Relaxed structures from a DFT study of interstitial H in amorphous In-Ga-Zn oxide (In:Ga:Zn = 2:3:1)

They can include metastable forms and reference structures, such as a clean host or a free molecule. Learned potentials proposed many of the starting structures, and made any amorphous part.

A periodic cell (Ga36HIn24O102Zn12, charge +1), relaxed in HSE06:
175
Lattice="12.983 0 0 0 12.983 0 0 0 12.983" pbc="T T T"
O 0.15 4.261 0.06
Ga 8.885 4.378 0.085
O 2.834 11.655 0.062
In 2.019 9.724 0.203
Ga 4.768 12.123 0.155
Ga 9.65 8.746 0.426
O 6.56 12.314 0.522
O 5.271 9.973 0.559
H 11.509 10.178 0.606
In 7.591 1.071 0.767
Ga 6.214 6.307 0.823
Ga 5.01 3.38 0.894
Zn 1.84 3.491 1.025
Ga 11.936 5.3 0.98
Zn 7.148 10.57 1.013
O 12.593 7.058 1.08
O 0.171 12.556 1.098
O 11.152 9.555 1.264
O 4.207 0.459 1.382
O 8.763 3.079 1.389
O 11.693 2.379 1.505
In 2.166 12.965 1.556
O 5.872 4.806 1.801
O 9.315 0.276 1.909
O 2.986 8.99 1.938
In 2.134 6.867 1.969
O 6.286 7.68 1.984
O 9.109 7.979 1.972
Ga 4.831 8.826 2.029
O 0.557 9.928 1.986
O 1.65 1.871 2.249
Ga 10.105 1.952 2.151
Ga 12.336 8.415 2.34
O 1.609 4.905 2.378
O 4.254 2.943 2.506
Zn 12.292 11.551 2.633
O 6.802 1.693 2.687
Ga 12.84 1.809 2.783
O 11.608 5.156 2.782
Ga 5.062 1.173 2.869
O 7.819 10.639 2.914
O 3.792 6.672 3.192
Ga 9.094 12.02 3.232
O 2.484 11.787 3.347
In 7.777 3.44 3.376
O 0.81 7.717 3.397
Ga 9.372 9.143 3.374
Ga 1.733 10.054 3.433
O 8.433 5.415 3.533
O 12.135 0.311 3.573
Ga 0.242 4.719 3.58
In 4.647 4.788 3.599
Zn 7.23 6.956 3.556
O 10.388 10.75 3.605
O 11.098 8.201 3.838
O 5.187 9.335 3.776
O 5.38 12.221 3.756
O 9.666 2.442 3.874
In 10.258 6.21 4
O 0.253 3.015 4.148
Ga 6.335 10.725 4.064
Zn 2.294 2.41 4.197
O 4.041 1.222 4.477
O 0.199 10.83 4.556
Ga 3.735 12.346 4.599
O 8.34 8.218 4.655
O 6.24 3.798 4.798
O 8.62 12.827 4.806
O 5.777 6.383 4.93
O 2.408 9.18 4.929
In 4.161 7.856 4.954
O 3.428 3.879 5.108
O 0.48 5.64 5.156
Ga 1.078 7.458 5.2
Ga 9.756 1.243 5.259
Zn 11.614 9.84 5.26
In 0.015 12.855 5.431
O 1.553 1.204 5.658
O 10.832 5.237 5.732
O 6.931 10.631 5.801
In 5.204 2.284 5.982
O 2.616 6.838 6.075
O 11.121 0.445 6.19
Ga 6.302 5.188 6.338
In 7.114 8.423 6.343
O 0.028 8.549 6.301
O 3.428 11.683 6.278
Ga 7.551 12.282 6.282
O 8.975 2.413 6.443
Ga 2.82 5.036 6.394
O 6.545 0.802 6.605
Ga 12.664 4.777 6.583
In 1.669 10.239 6.601
Ga 10.054 3.87 6.69
O 5.05 8.528 6.783
O 10.595 10.547 6.842
O 11.769 3.261 7.126
Ga 1.842 2.137 7.213
O 1.524 4.005 7.232
O 7.36 6.483 7.164
O 0.43 11.728 7.205
O 3.678 1.678 7.403
O 6.198 3.575 7.385
O 4.352 5.455 7.428
Ga 10.601 12.28 7.573
O 8.752 12.583 7.673
Ga 3.768 12.847 7.765
O 12.835 6.088 7.915
Ga 12.262 7.83 7.858
O 10.43 7.856 7.904
Zn 4.579 10.18 7.885
In 7.925 1.583 8.093
O 9.286 4.605 8.099
O 7.969 9.147 8.119
O 2.755 9.305 8.12
Ga 9.767 9.556 8.145
Zn 9.092 6.47 8.151
In 4.06 7.392 8.416
O 5.265 11.93 8.363
O 0.846 1.45 8.573
In 11.816 2.071 8.837
Ga 0.663 12.572 8.889
O 11.66 12.912 8.936
In 5.066 4.198 9.03
O 2.564 12.236 8.971
O 12.787 9.035 9.144
O 9.698 2.02 9.357
O 5.221 9.06 9.455
In 0.624 5.322 9.666
Ga 7.054 9.409 9.669
O 6.813 1.092 9.775
Zn 8.868 4.047 9.831
O 2.35 7.04 9.762
O 9.999 10.365 9.753
O 4.971 6.133 9.99
In 1.737 9.022 9.959
Ga 6.005 12.439 9.99
O 12.48 3.609 10.119
O 6.882 4.172 10.171
O 9.081 6.142 10.242
O 4.36 2.707 10.284
O 7.23 11.101 10.379
O 2.297 4.548 10.542
O 0.755 11.902 10.672
In 6.989 6.196 10.82
In 11.675 9.69 10.824
O 12.305 6.444 10.861
Zn 2.822 11.855 10.896
Zn 6.218 2.45 11.008
O 7.077 8.261 11.114
Ga 9.823 1.692 11.192
Ga 2.907 2.993 11.319
Ga 10.518 6.462 11.329
O 4.693 12.388 11.287
O 3.182 9.641 11.356
In 9.071 11.435 11.417
In 3.357 6.063 11.516
O 11.651 1.509 11.591
O 9.21 3.353 11.613
In 5.109 8.898 11.679
Ga 12.859 2.942 11.794
O 0.52 9.202 11.803
O 10.483 8.215 11.866
O 8.819 0.442 12.011
O 1.521 2.072 12.07
O 11.104 11.25 12.08
In 12.552 12.697 12.152
Zn 0.299 7.296 12.27
O 4.982 6.95 12.572
O 7.582 5.651 12.778
O 6.211 2.433 12.897
O 3.538 3.968 12.871
O 2.159 7.12 12.881
O 8.57 10.096 12.895
O 10.391 5.477 12.956

A periodic cell (Ga36HIn24O102Zn12, charge +1), relaxed in r2SCAN:
175
Lattice="12.983 0 0 0 12.983 0 0 0 12.983" pbc="T T T"
O 10.383 5.585 0.012
O 2.914 11.643 0.039
O 0.14 4.287 0.078
Ga 8.93 4.408 0.123
O 8.906 10.547 0.13
Ga 4.805 12.162 0.111
In 2.049 9.724 0.233
O 5.38 9.906 0.547
O 6.598 12.282 0.454
Ga 9.978 8.967 0.555
H 9.421 11.25 0.573
In 7.581 1.064 0.78
Ga 6.227 6.24 0.844
Ga 4.964 3.316 0.908
O 0.287 12.6 0.899
Zn 1.818 3.499 1.042
Ga 11.944 5.377 0.986
Zn 7.156 10.549 1.036
O 12.567 7.142 1.098
O 4.261 0.475 1.367
O 11.685 2.228 1.382
O 8.774 3.025 1.357
O 11.271 9.805 1.561
In 2.228 12.937 1.554
O 5.86 4.736 1.81
O 3.084 8.844 1.837
O 9.333 0.144 1.914
O 9.051 8.159 1.87
In 2.118 6.857 1.985
O 6.29 7.586 2.031
Ga 4.894 8.785 2.016
O 0.725 9.954 1.99
Ga 10.108 1.862 2.103
Zn 12.222 11.465 2.088
O 1.671 1.853 2.206
O 1.575 4.881 2.395
Ga 12.34 8.48 2.405
O 4.242 2.893 2.541
O 6.817 1.652 2.714
Ga 12.844 1.672 2.666
O 11.588 5.105 2.768
Ga 5.072 1.131 2.912
O 7.762 10.657 2.906
O 3.732 6.585 3.27
Ga 9.065 11.978 3.342
O 12.239 0.069 3.367
In 7.784 3.406 3.38
O 0.788 7.723 3.428
Ga 9.353 9.086 3.427
O 2.475 11.814 3.389
O 8.441 5.384 3.472
Ga 1.682 10.112 3.549
Ga 0.203 4.616 3.581
In 4.635 4.737 3.622
Zn 7.187 6.875 3.609
O 9.698 2.401 3.818
O 5.199 9.307 3.772
O 5.352 12.217 3.764
O 11.062 8.133 3.876
O 10.204 10.665 3.933
In 10.262 6.168 4.027
O 0.174 2.881 4.071
Ga 6.311 10.72 4.079
Zn 2.252 2.355 4.187
O 4.005 1.205 4.496
O 8.311 8.123 4.666
O 0.268 10.717 4.725
Ga 3.723 12.337 4.655
O 6.239 3.782 4.834
O 8.508 12.891 4.823
O 2.443 9.151 4.942
O 5.775 6.359 4.969
In 4.146 7.833 4.951
O 3.4 3.808 5.128
O 0.519 5.55 5.149
Ga 9.715 1.257 5.25
Ga 1.062 7.401 5.221
Zn 11.55 9.847 5.26
In 0.001 12.789 5.324
O 1.518 1.172 5.661
O 10.856 5.218 5.752
O 6.915 10.623 5.818
In 5.147 2.289 5.998
O 11.105 0.413 6.087
O 2.598 6.816 6.158
O 0.009 8.5 6.31
O 3.427 11.65 6.321
Ga 7.508 12.287 6.328
O 8.934 2.467 6.385
Ga 2.794 4.995 6.391
Ga 6.28 5.163 6.394
In 7.091 8.405 6.351
O 6.468 0.79 6.626
Ga 12.67 4.749 6.612
In 1.582 10.191 6.611
Ga 10.053 3.876 6.721
O 5.025 8.518 6.784
O 10.608 10.566 6.874
O 11.756 3.228 7.136
Ga 1.797 2.102 7.225
O 7.306 6.478 7.241
O 0.409 11.759 7.199
O 1.499 3.976 7.251
O 3.644 1.675 7.43
O 6.252 3.501 7.45
O 4.382 5.374 7.393
Ga 10.584 12.315 7.535
O 8.734 12.645 7.685
Ga 3.772 12.841 7.784
O 12.82 6.087 7.91
Ga 12.236 7.825 7.876
O 10.404 7.85 7.872
Zn 4.557 10.171 7.861
In 7.84 1.707 8.054
O 9.247 4.635 8.102
O 7.964 9.162 8.117
O 2.744 9.295 8.125
Ga 9.77 9.554 8.135
Zn 9.058 6.503 8.178
In 4.019 7.364 8.373
O 5.279 11.907 8.355
O 0.837 1.45 8.633
In 11.799 2.093 8.895
Ga 0.65 12.56 8.857
O 11.614 12.933 8.926
O 2.567 12.258 9.008
In 5.048 4.166 9.061
O 12.77 9.061 9.134
O 9.637 2.081 9.326
O 5.227 9.049 9.451
In 0.64 5.401 9.683
Ga 7.052 9.409 9.668
O 10.008 10.347 9.744
O 6.824 1.104 9.779
Zn 8.864 4.122 9.849
O 2.307 7.01 9.755
O 4.948 6.142 9.957
In 1.719 9.017 9.96
Ga 6.007 12.459 9.966
O 12.457 3.717 10.088
O 6.872 4.181 10.216
O 4.356 2.648 10.307
O 9.067 6.24 10.265
O 7.234 11.113 10.389
O 2.311 4.499 10.508
O 0.681 11.735 10.58
In 11.779 9.908 10.84
In 6.962 6.229 10.855
O 12.264 6.511 10.875
Zn 2.855 11.766 10.873
Zn 6.22 2.434 11.029
Ga 9.78 1.78 11.162
O 7.121 8.324 11.169
In 9.114 11.628 11.16
Ga 2.859 2.921 11.292
O 3.193 9.637 11.346
O 4.698 12.412 11.253
O 11.629 1.61 11.428
Ga 10.485 6.616 11.377
In 3.357 6.008 11.518
O 9.292 3.463 11.608
In 5.103 8.864 11.669
Ga 12.819 3.041 11.756
O 0.548 9.214 11.823
O 10.537 8.397 11.915
O 11.068 11.533 11.943
O 8.784 0.537 12.001
O 1.413 2.012 11.966
In 12.644 12.87 11.99
Zn 0.288 7.327 12.276
O 5.04 6.876 12.531
O 7.597 5.63 12.794
O 6.185 2.403 12.906
O 3.48 3.878 12.879
O 2.128 7.016 12.864

A periodic cell (Ga36HIn24O102Zn12, charge +1), relaxed in HSE06:
175
Lattice="12.983 0 0 0 12.983 0 0 0 12.983" pbc="T T T"
O 10.375 5.564 0.016
O 0.121 4.252 0.09
Ga 8.924 4.393 0.121
O 8.919 10.599 0.138
O 2.947 11.652 0.055
Ga 4.797 12.24 0.089
In 2.068 9.749 0.236
O 6.578 12.284 0.445
O 5.42 9.839 0.542
Ga 9.986 9.022 0.569
H 9.395 11.32 0.586
In 7.577 1.052 0.768
Ga 6.214 6.208 0.845
Ga 4.959 3.282 0.917
O 0.318 12.575 0.86
Zn 1.823 3.51 1.043
Ga 11.941 5.36 0.982
Zn 7.152 10.549 1.029
O 12.531 7.129 1.094
O 4.249 0.513 1.366
O 11.668 2.197 1.416
O 8.771 3.012 1.355
O 11.299 9.805 1.581
In 2.229 12.945 1.554
O 5.859 4.704 1.805
O 9.002 8.233 1.84
O 3.109 8.801 1.775
O 9.318 0.129 1.926
In 2.136 6.857 1.985
Ga 4.909 8.751 2.005
O 0.757 9.948 1.99
Ga 10.089 1.843 2.118
O 6.272 7.525 2.053
Zn 12.264 11.465 2.075
O 1.665 1.851 2.194
O 1.567 4.896 2.391
Ga 12.334 8.456 2.406
O 4.239 2.894 2.559
O 6.813 1.648 2.688
Ga 12.849 1.679 2.681
O 11.594 5.075 2.761
Ga 5.076 1.13 2.921
O 7.719 10.684 2.906
O 3.735 6.572 3.269
Ga 9.038 11.956 3.349
O 12.287 0.059 3.363
In 7.774 3.401 3.36
O 0.786 7.719 3.415
Ga 9.336 9.051 3.437
O 2.458 11.841 3.395
O 8.454 5.371 3.479
Ga 0.211 4.615 3.579
In 4.645 4.732 3.623
Zn 7.186 6.853 3.632
Ga 1.661 10.144 3.566
O 9.668 2.387 3.826
O 11.028 8.079 3.849
O 5.186 9.292 3.76
O 5.323 12.213 3.756
O 10.16 10.631 3.948
In 10.284 6.106 4.031
O 0.199 2.886 4.072
Ga 6.278 10.715 4.075
Zn 2.28 2.364 4.178
O 4.035 1.215 4.514
O 8.257 8.148 4.671
O 0.247 10.72 4.728
Ga 3.709 12.356 4.659
O 6.257 3.768 4.81
O 8.511 12.885 4.829
In 4.129 7.83 4.941
O 2.439 9.175 4.932
O 5.746 6.333 4.97
O 3.422 3.826 5.138
O 0.454 5.565 5.143
Ga 1.033 7.392 5.206
Ga 9.707 1.251 5.257
Zn 11.529 9.868 5.261
In 0.017 12.792 5.322
O 1.532 1.164 5.643
O 10.836 5.202 5.775
O 6.882 10.642 5.815
In 5.174 2.302 6.006
O 11.11 0.391 6.059
O 2.576 6.811 6.094
O 0.006 8.496 6.312
O 3.434 11.653 6.317
Ga 7.503 12.29 6.322
O 8.962 2.44 6.43
Ga 2.805 5.009 6.394
Ga 6.288 5.184 6.382
In 7.076 8.429 6.361
O 6.504 0.816 6.646
Ga 12.675 4.746 6.626
In 1.581 10.178 6.609
Ga 10.054 3.866 6.757
O 5.013 8.514 6.775
O 10.619 10.558 6.896
Ga 1.813 2.106 7.199
O 11.758 3.234 7.159
O 1.5 3.973 7.207
O 7.317 6.499 7.212
O 0.431 11.754 7.187
O 3.654 1.673 7.407
O 6.208 3.571 7.419
O 4.332 5.433 7.435
Ga 10.607 12.312 7.522
O 8.752 12.617 7.674
Zn 4.544 10.183 7.848
Ga 3.782 12.849 7.77
O 12.828 6.084 7.929
Ga 12.24 7.823 7.879
O 10.41 7.852 7.888
In 7.903 1.638 8.085
O 9.245 4.636 8.123
O 7.958 9.176 8.116
O 2.731 9.298 8.128
Ga 9.765 9.55 8.143
Zn 9.055 6.503 8.181
In 4.028 7.391 8.398
O 5.284 11.918 8.351
O 0.848 1.452 8.598
Ga 0.676 12.567 8.839
In 11.823 2.089 8.897
O 11.638 12.94 8.902
O 2.584 12.264 8.987
In 5.062 4.22 9.052
O 12.777 9.039 9.155
O 9.665 2.062 9.341
O 5.219 9.069 9.448
In 0.612 5.414 9.717
Ga 7.039 9.426 9.664
O 6.832 1.111 9.782
O 2.317 7.031 9.768
O 10.003 10.322 9.757
Zn 8.859 4.13 9.867
O 4.959 6.17 9.971
In 1.727 9.023 9.971
Ga 6.01 12.468 9.959
O 12.467 3.704 10.094
O 6.869 4.207 10.212
O 4.353 2.715 10.281
O 9.064 6.248 10.285
O 7.242 11.127 10.38
O 2.279 4.532 10.544
O 0.725 11.772 10.571
In 11.768 9.86 10.845
In 6.966 6.237 10.873
O 12.252 6.514 10.906
Zn 2.856 11.793 10.863
Zn 6.202 2.462 11.014
O 7.103 8.325 11.146
Ga 9.802 1.771 11.174
In 9.126 11.618 11.157
O 4.691 12.465 11.236
Ga 2.865 2.95 11.286
O 11.645 1.594 11.444
Ga 10.472 6.621 11.407
O 3.201 9.637 11.353
In 3.354 6.029 11.509
O 9.279 3.442 11.613
In 5.102 8.849 11.677
Ga 12.842 3.02 11.753
O 0.565 9.229 11.829
O 1.435 2.01 11.929
O 10.531 8.403 11.942
O 11.089 11.507 11.907
O 8.81 0.519 12.002
In 12.647 12.845 11.972
Zn 0.293 7.344 12.297
O 5.041 6.861 12.529
O 7.589 5.612 12.797
O 6.173 2.375 12.896
O 3.486 3.849 12.887
O 2.114 6.963 12.872

A periodic cell (Ga36HIn24O102Zn12, charge +1), relaxed in r2SCAN:
175
Lattice="12.983 0 0 0 12.983 0 0 0 12.983" pbc="T T T"
O 8.775 10.238 0.011
O 0.164 4.282 0.09
Ga 8.932 4.407 0.112
O 2.92 11.66 0.064
In 2.049 9.749 0.238
Ga 4.843 12.117 0.17
O 5.357 9.976 0.541
Ga 9.906 8.951 0.605
O 6.624 12.3 0.555
In 7.603 1.084 0.816
Ga 6.238 6.274 0.826
Ga 4.973 3.335 0.912
O 0.273 12.626 0.933
Ga 11.966 5.379 0.999
Zn 7.228 10.541 1.001
Zn 1.836 3.528 1.081
O 12.635 7.131 1.145
O 4.27 0.479 1.38
O 11.693 2.26 1.393
O 8.781 3.07 1.385
O 11.276 9.804 1.534
In 2.24 12.935 1.583
O 5.848 4.78 1.798
O 3.082 8.862 1.833
O 9.335 0.234 1.965
In 2.1 6.888 1.983
O 6.33 7.649 1.986
O 9.211 8.015 2.013
Ga 4.896 8.816 1.991
O 0.722 9.995 2.006
Ga 10.119 1.928 2.138
Zn 12.178 11.474 2.106
O 1.675 1.862 2.202
O 1.572 4.911 2.42
Ga 12.338 8.51 2.41
O 4.243 2.925 2.544
O 6.815 1.706 2.741
Ga 12.85 1.671 2.664
O 11.578 5.131 2.779
Ga 5.08 1.153 2.91
O 7.812 10.622 2.914
O 3.739 6.622 3.258
Ga 9.076 11.995 3.313
O 12.244 0.084 3.398
In 7.785 3.453 3.391
O 2.489 11.82 3.408
O 8.428 5.416 3.509
O 0.818 7.796 3.453
Ga 9.378 9.131 3.47
Ga 0.186 4.628 3.591
In 4.625 4.779 3.604
Zn 7.211 6.941 3.58
Ga 1.679 10.121 3.565
O 5.201 9.327 3.747
O 5.391 12.242 3.765
O 9.711 2.454 3.859
O 10.253 10.718 3.922
In 10.247 6.245 4
O 11.127 8.195 3.956
Ga 6.331 10.722 4.047
O 0.181 2.89 4.067
Zn 2.249 2.365 4.181
O 3.995 1.219 4.482
Ga 3.759 12.341 4.648
O 8.341 8.147 4.699
O 6.22 3.856 4.833
O 0.289 10.746 4.785
O 8.496 12.882 4.825
In 4.148 7.868 4.947
O 5.806 6.444 4.977
O 2.479 9.204 4.961
O 3.393 3.836 5.121
Ga 9.685 1.259 5.245
O 0.507 5.568 5.155
Ga 1.053 7.411 5.234
Zn 11.573 9.821 5.269
In 0 12.809 5.358
O 1.513 1.195 5.671
O 10.838 5.235 5.728
O 6.883 10.627 5.801
In 5.111 2.368 5.955
O 11.086 0.428 6.127
O 2.597 6.837 6.149
In 7.071 8.399 6.348
O 0.036 8.52 6.343
O 3.497 11.699 6.333
Ga 7.407 12.309 6.302
O 8.907 2.465 6.388
Ga 2.79 5.019 6.395
Ga 6.271 5.203 6.391
O 6.368 0.814 6.606
Ga 12.638 4.773 6.608
In 1.602 10.215 6.616
Ga 10.031 3.885 6.681
O 5.007 8.541 6.799
O 10.587 10.528 6.888
O 11.738 3.236 7.12
Ga 1.796 2.135 7.221
O 1.493 4 7.26
O 7.299 6.482 7.275
O 0.465 11.801 7.264
O 3.651 1.753 7.423
O 6.255 3.515 7.442
O 4.387 5.39 7.385
Ga 10.436 12.277 7.441
O 8.64 12.665 7.653
Ga 3.965 12.925 7.728
O 12.814 6.097 7.91
O 10.404 7.83 7.865
Ga 12.235 7.835 7.888
Zn 4.568 10.209 7.88
In 7.783 1.744 8.038
O 9.259 4.609 8.103
O 7.94 9.169 8.096
Zn 9.065 6.479 8.176
O 2.74 9.366 8.159
Ga 9.748 9.517 8.167
O 5.405 11.912 8.34
In 4.044 7.396 8.393
O 0.757 1.449 8.586
Ga 0.946 12.596 8.847
In 11.767 2.153 8.911
O 11.47 12.846 8.912
O 2.791 12.395 9.011
In 5.046 4.166 9.056
O 12.748 9.063 9.16
O 9.65 2.045 9.329
O 5.232 9.076 9.457
In 0.669 5.429 9.674
O 2.317 7.04 9.744
Ga 7.077 9.425 9.674
O 6.813 1.135 9.774
O 9.895 10.227 9.818
H 11.214 12.43 9.767
Zn 8.876 4.101 9.854
O 4.944 6.135 9.961
In 1.707 9.045 9.978
Ga 6.059 12.459 9.992
O 12.466 3.756 10.085
O 6.879 4.178 10.204
O 4.355 2.661 10.321
O 9.099 6.211 10.265
O 7.241 11.107 10.427
O 2.314 4.515 10.528
O 0.871 11.867 10.563
In 6.978 6.221 10.83
O 12.301 6.52 10.874
In 11.685 9.793 10.87
Zn 2.949 11.79 10.895
Zn 6.219 2.445 11.049
O 7.112 8.29 11.136
Ga 9.77 1.732 11.176
Ga 2.855 2.929 11.306
O 4.77 12.401 11.305
O 11.647 1.612 11.366
Ga 10.515 6.576 11.379
O 3.195 9.658 11.352
In 9.06 11.508 11.422
In 3.357 6.042 11.517
O 11.168 11.706 11.548
O 9.277 3.424 11.613
In 5.123 8.899 11.669
Ga 12.813 3.065 11.75
O 0.532 9.272 11.827
O 1.386 1.986 11.905
O 8.766 0.522 12.036
O 10.631 8.307 12.02
In 12.794 12.938 11.992
Zn 0.268 7.373 12.296
O 5.024 6.913 12.543
O 7.608 5.641 12.782
O 6.209 2.43 12.925
O 3.467 3.863 12.894
O 2.121 7.048 12.855
O 10.419 5.536 12.981

A periodic cell (Ga36HIn24O102Zn12, charge +1), relaxed in HSE06:
175
Lattice="12.983 0 0 0 12.983 0 0 0 12.983" pbc="T T T"
O 10.407 5.535 0.001
O 8.803 10.278 0.007
O 0.136 4.251 0.103
Ga 8.925 4.407 0.113
O 2.941 11.66 0.075
In 2.054 9.77 0.242
Ga 4.847 12.136 0.167
O 5.38 9.963 0.53
O 6.62 12.308 0.55
Ga 9.923 8.989 0.606
In 7.602 1.079 0.807
Ga 6.217 6.26 0.826
Ga 4.972 3.312 0.922
O 0.308 12.597 0.893
Ga 11.956 5.37 0.997
Zn 7.241 10.553 0.987
Zn 1.834 3.531 1.08
O 12.6 7.123 1.142
O 4.27 0.475 1.394
O 11.68 2.225 1.428
O 8.781 3.074 1.39
O 11.303 9.801 1.552
In 2.247 12.937 1.584
O 5.832 4.768 1.793
O 3.106 8.815 1.759
O 9.316 0.233 1.984
In 2.114 6.883 1.979
O 6.308 7.617 1.996
O 9.18 8.061 1.982
Ga 4.906 8.811 1.974
O 0.752 9.986 2.016
Zn 12.216 11.473 2.085
O 1.672 1.853 2.193
Ga 10.1 1.92 2.154
O 1.558 4.919 2.41
Ga 12.333 8.488 2.416
O 4.246 2.92 2.558
O 6.812 1.713 2.72
Ga 12.857 1.67 2.682
O 11.58 5.112 2.776
Ga 5.087 1.149 2.919
O 7.777 10.638 2.912
O 3.727 6.603 3.263
Ga 9.051 11.981 3.318
O 12.297 0.064 3.394
In 7.779 3.454 3.38
O 0.81 7.777 3.441
O 2.479 11.843 3.42
O 8.439 5.413 3.517
Ga 9.354 9.106 3.47
Ga 0.191 4.626 3.586
In 4.631 4.774 3.607
Zn 7.203 6.927 3.594
Ga 1.656 10.159 3.592
O 5.178 9.323 3.734
O 5.378 12.241 3.778
O 9.683 2.449 3.87
O 11.097 8.155 3.947
O 10.21 10.69 3.931
In 10.266 6.194 4.015
Ga 6.307 10.715 4.047
O 0.203 2.894 4.066
Zn 2.271 2.366 4.177
O 4.018 1.226 4.498
O 8.284 8.175 4.696
Ga 3.752 12.355 4.659
O 6.235 3.841 4.818
O 0.266 10.742 4.8
O 8.494 12.879 4.829
In 4.132 7.863 4.932
O 5.771 6.413 4.965
O 2.47 9.22 4.954
O 3.417 3.845 5.133
O 0.46 5.571 5.151
Ga 1.032 7.394 5.218
Ga 9.672 1.256 5.253
Zn 11.543 9.82 5.26
In 0.009 12.805 5.361
O 1.515 1.187 5.66
O 10.827 5.218 5.749
O 6.858 10.641 5.802
In 5.128 2.377 5.965
O 11.084 0.404 6.097
O 2.583 6.828 6.098
O 0.035 8.504 6.343
O 3.505 11.702 6.338
Ga 7.4 12.315 6.295
O 8.933 2.446 6.431
Ga 2.803 5.027 6.398
Ga 6.273 5.214 6.375
In 7.061 8.421 6.36
O 6.4 0.841 6.618
Ga 12.649 4.764 6.622
In 1.583 10.185 6.621
Ga 10.037 3.878 6.718
O 4.999 8.533 6.786
O 10.588 10.518 6.899
O 11.743 3.237 7.143
Ga 1.803 2.133 7.202
O 1.498 3.993 7.226
O 7.311 6.495 7.234
O 0.49 11.794 7.261
O 3.652 1.746 7.406
O 6.227 3.565 7.422
O 4.358 5.435 7.415
Ga 10.444 12.27 7.426
O 8.649 12.649 7.639
Ga 3.964 12.929 7.727
O 12.828 6.089 7.925
O 10.414 7.828 7.88
Ga 12.241 7.826 7.892
Zn 4.556 10.221 7.859
In 7.822 1.697 8.059
O 9.268 4.618 8.126
O 7.943 9.163 8.105
Zn 9.057 6.484 8.179
O 2.73 9.368 8.161
Ga 9.75 9.51 8.176
O 5.405 11.927 8.34
In 4.057 7.417 8.407
O 0.756 1.442 8.558
Ga 0.967 12.599 8.837
In 11.782 2.151 8.919
O 11.467 12.851 8.893
In 5.067 4.214 9.05
O 2.802 12.406 9.014
O 12.762 9.041 9.173
O 9.669 2.04 9.342
O 5.227 9.098 9.45
In 0.649 5.44 9.703
O 2.331 7.053 9.745
Ga 7.066 9.443 9.671
H 11.227 12.424 9.741
O 6.816 1.145 9.777
O 9.913 10.223 9.818
Zn 8.87 4.118 9.873
O 4.957 6.163 9.967
In 1.717 9.041 9.984
Ga 6.065 12.466 9.989
O 12.48 3.746 10.084
O 6.877 4.208 10.207
O 4.353 2.723 10.298
O 9.089 6.23 10.285
O 7.265 11.127 10.403
O 2.289 4.547 10.562
O 0.882 11.888 10.555
In 6.978 6.238 10.853
O 12.289 6.516 10.896
In 11.695 9.783 10.865
Zn 2.957 11.802 10.897
Zn 6.203 2.472 11.04
O 7.089 8.304 11.125
Ga 9.785 1.737 11.186
Ga 2.862 2.956 11.302
O 4.78 12.407 11.303
O 11.658 1.608 11.375
Ga 10.505 6.591 11.398
O 3.197 9.653 11.357
In 9.08 11.514 11.406
In 3.355 6.068 11.503
O 11.185 11.694 11.524
O 9.273 3.419 11.621
Ga 12.833 3.054 11.744
In 5.117 8.899 11.672
O 0.548 9.279 11.828
O 1.403 1.992 11.874
O 8.791 0.518 12.041
O 10.638 8.324 12.025
In 12.791 12.928 11.977
Zn 0.267 7.384 12.311
O 5.023 6.913 12.533
O 7.592 5.633 12.789
O 6.204 2.414 12.921
O 3.471 3.829 12.905
O 2.102 6.99 12.858
